Relaxed structures: I4/mmm La2BiO2(103) on Fm-3m TiC(100)

3 cells of La2BiO2(103) on 12 of TiC(100), with [33-1] along [01-5]; the film is strained by +0.5% and −1.6% in the plane and +0.6% along its normal. The learned potential PET-MAD placed the film on the substrate, for up to three pairs of terminations. DFT then relaxed up to 6 Å on each side of the interface, with the rest of the substrate held and the rest of the film rigid, and the same atoms of each slab alone.

The interface (12 Bi, 72 C, 24 La, 24 O and 72 Ti atoms), relaxed in r2SCAN+rVV10:
204
Lattice="6.1178 9.1767 0 -6.1178 9.1767 0 0 0 38.4" pbc="T T F"
C -0.001 0 7.331
C -0.001 3.059 7.331
C -3.06 6.118 7.331
C -0.001 6.118 7.331
C 3.058 6.118 7.331
C -3.06 9.177 7.331
C -0.001 9.177 7.331
C 3.058 9.177 7.331
C -3.06 12.236 7.331
C -0.001 12.236 7.331
C 3.058 12.236 7.331
C -0.001 15.295 7.331
Ti -1.531 4.589 7.432
Ti 1.528 4.589 7.432
Ti -4.59 7.648 7.432
Ti -1.531 7.648 7.432
Ti 1.528 7.648 7.432
Ti 4.587 7.648 7.432
Ti -4.59 10.707 7.432
Ti -1.531 10.707 7.432
Ti 1.528 10.707 7.432
Ti 4.587 10.707 7.432
Ti -1.531 13.766 7.432
Ti 1.528 13.766 7.432
Ti -0.001 0.002 9.521
Ti -0.001 3.061 9.521
C -1.531 4.588 9.505
C 1.528 4.588 9.505
Ti -3.06 6.12 9.521
Ti -0.001 6.12 9.521
Ti 3.058 6.12 9.521
C -4.59 7.647 9.505
C -1.531 7.647 9.505
C 1.528 7.647 9.505
C 4.587 7.647 9.505
Ti -3.06 9.178 9.521
Ti -0.001 9.178 9.521
Ti 3.058 9.178 9.521
C -4.59 10.706 9.505
C -1.531 10.706 9.505
C 1.528 10.706 9.505
C 4.587 10.706 9.505
Ti -3.06 12.237 9.521
Ti -0.001 12.237 9.521
Ti 3.058 12.237 9.521
C -1.531 13.764 9.505
C 1.528 13.764 9.505
Ti -0.001 15.296 9.521
C 0 -0.001 11.658
C 0 3.058 11.658
Ti -1.531 4.591 11.665
Ti 1.528 4.591 11.665
C -3.059 6.117 11.658
C 0 6.117 11.658
C 3.059 6.117 11.658
Ti -4.589 7.649 11.665
Ti -1.53 7.649 11.665
Ti 1.528 7.65 11.665
Ti 4.587 7.65 11.665
C -3.059 9.176 11.658
C 0 9.176 11.658
C 3.058 9.176 11.658
Ti -4.589 10.708 11.665
Ti -1.53 10.708 11.665
Ti 1.528 10.708 11.665
Ti 4.587 10.708 11.665
C -3.059 12.235 11.658
C 0 12.235 11.658
C 3.058 12.235 11.658
Ti -1.531 13.767 11.665
Ti 1.528 13.767 11.665
C 0 15.294 11.658
Ti -0.001 0.004 13.827
Ti -0.001 3.049 13.817
C -1.529 4.585 13.832
C 1.528 4.585 13.832
Ti -3.064 6.123 13.809
Ti -0.001 6.114 13.813
Ti 3.062 6.122 13.809
C -1.536 7.644 13.83
C 1.534 7.644 13.83
C -4.594 7.654 13.849
C 4.592 7.654 13.849
Ti -3.066 9.179 13.817
Ti -0.001 9.177 13.798
Ti 3.065 9.179 13.817
C -4.59 10.707 13.846
C -1.532 10.706 13.823
C 1.53 10.706 13.822
C 4.589 10.708 13.846
Ti -3.069 12.231 13.809
Ti -0.001 12.235 13.806
Ti 3.067 12.231 13.809
C -1.531 13.773 13.835
C 1.529 13.773 13.834
Ti -0.001 15.31 13.808
Ti -1.524 4.58 15.943
Ti 1.523 4.58 15.943
Ti -1.539 7.642 15.938
Ti 1.538 7.641 15.937
Ti -1.545 10.704 15.932
Ti 1.543 10.704 15.931
Ti -1.535 13.767 15.925
Ti 1.533 13.767 15.924
C -0.001 3.053 16.024
C -3.067 6.121 15.997
C -0.001 6.106 15.989
C 3.065 6.121 15.997
Ti -4.59 7.685 15.981
Ti 4.589 7.684 15.98
C -3.063 9.177 16.023
C -0.001 9.161 15.952
C 3.062 9.177 16.022
Ti -4.599 10.688 15.996
Ti 4.598 10.688 15.995
C -3.057 12.239 15.991
C 3.055 12.239 15.99
C -0.001 12.255 15.967
C -0.001 15.31 16.012
C -0.001 0.016 16.05
Ti 0.001 9.163 17.938
Ti -3.06 6.117 18.027
Ti 3.059 6.117 18.028
Ti -3.053 12.234 18.042
Ti 0 12.211 18.004
Ti 3.051 12.234 18.041
Ti -0.001 15.321 18.014
Ti -0.001 3.086 18.114
Ti -0.001 6.101 18.061
C -1.458 10.719 18.096
C 1.458 10.719 18.092
C -1.543 4.595 18.154
C 1.541 4.595 18.154
C -1.513 7.616 18.19
C 1.512 7.616 18.188
Ti -2.977 9.195 18.165
Ti 2.977 9.194 18.158
C -1.52 13.777 18.192
C 1.519 13.777 18.19
Ti -0.002 0.044 18.291
C -4.575 7.647 18.298
C 4.573 7.647 18.297
C -4.531 10.741 18.273
C 4.527 10.741 18.27
O -0.008 0.268 20.332
O -2.248 9.502 20.35
O 2.223 9.508 20.357
Bi -1.986 13.467 20.541
Bi 1.963 13.464 20.539
Bi -0.006 4.301 20.892
La -0.013 10.39 20.932
La -2.086 7.33 21.018
La 2.065 7.334 21.018
La -4.166 10.458 21.073
La 4.147 10.458 21.073
La -0.01 16.45 21.069
O -0.012 8.25 21.746
O -4.132 8.165 21.889
O 4.112 8.166 21.887
O -2.038 6.828 23.357
O 2.017 6.829 23.357
O -0.011 15.955 23.385
La -2.03 4.562 24.059
La 2.01 4.563 24.059
La -0.011 7.777 24.106
Bi -2.034 10.746 24.085
Bi 2.014 10.745 24.086
La -0.01 13.704 24.064
Bi -0.01 1.529 24.191
La -4.093 7.757 24.154
La 4.072 7.757 24.154
O -0.01 5.499 24.833
O -2.055 14.634 24.809
O 2.035 14.633 24.809
O -2.048 4.141 26.377
O 2.031 4.141 26.377
O -0.008 13.318 26.377
La -0.011 5.089 27.14
La -4.09 11.105 27.11
La -0.011 11.105 27.11
La 4.067 11.105 27.11
La -2.051 14.265 27.14
La 2.028 14.265 27.14
Bi -2.055 7.999 27.412
Bi 2.023 7.999 27.412
Bi -0.016 17.175 27.412
O -0.01 2.829 27.923
O -2.049 12.006 27.923
O 2.029 12.006 27.923
O -4.09 10.921 29.548
O -0.011 10.921 29.548
O 4.067 10.921 29.548
Bi -2.051 5.841 29.99
Bi 2.028 5.841 29.99
Bi -0.011 15.018 29.99
La -0.014 2.654 30.196
La -2.053 11.831 30.196
La 2.026 11.831 30.196
La -4.093 8.743 30.437
La -0.015 8.743 30.437
La 4.064 8.743 30.437
O -0.013 0.502 31.09
O -2.052 9.679 31.09
O 2.026 9.679 31.09

The strained slab of I4/mmm La2BiO2(103) alone (12 Bi, 24 La and 24 O atoms), relaxed in r2SCAN+rVV10:
60
Lattice="6.1178 9.1767 0 -6.1178 9.1767 0 0 0 24" pbc="T T F"
O -2.061 9.367 6.612
O 2.044 9.368 6.612
O -0.009 0.314 6.654
Bi -1.605 13.342 7.175
Bi 1.583 13.342 7.173
La -0.009 10.242 7.288
La -4.072 10.337 7.336
La 4.054 10.337 7.337
La -2.072 7.151 7.352
La 2.054 7.151 7.353
La -0.009 16.443 7.389
Bi -0.007 4.095 7.463
O -0.009 8.015 8.053
O -4.075 8.117 8.108
O 4.058 8.117 8.109
O -2.062 6.766 9.632
O 2.045 6.766 9.633
O -0.009 16.001 9.68
La -2.045 4.48 10.349
La 2.03 4.48 10.348
La -0.009 7.661 10.408
La -0.008 13.689 10.358
Bi -0.008 1.418 10.527
La -4.083 7.698 10.456
La 4.066 7.698 10.457
Bi -2.02 10.583 10.516
Bi 2.002 10.583 10.516
O -0.008 5.44 11.165
O -2.052 14.624 11.158
O 2.036 14.624 11.157
O -2.045 4.097 12.699
O 2.033 4.097 12.699
O -0.006 13.274 12.699
La -4.088 11.061 13.431
La -0.009 11.061 13.431
La 4.07 11.061 13.431
La -0.009 5.045 13.461
La -2.048 14.221 13.461
La 2.03 14.221 13.461
Bi -2.053 7.955 13.733
Bi 2.026 7.955 13.733
Bi -0.014 17.131 13.733
O -0.008 2.785 14.244
O -2.047 11.962 14.244
O 2.032 11.962 14.244
O -4.087 10.877 15.869
O -0.009 10.877 15.869
O 4.07 10.877 15.869
Bi -2.048 5.797 16.312
Bi 2.03 5.797 16.312
Bi -0.009 14.974 16.312
La -0.011 2.61 16.518
La -2.051 11.787 16.518
La 2.028 11.787 16.518
La -4.091 8.699 16.759
La -0.012 8.699 16.759
La 4.066 8.699 16.759
O -0.011 0.458 17.411
O -2.05 9.635 17.411
O 2.029 9.635 17.411
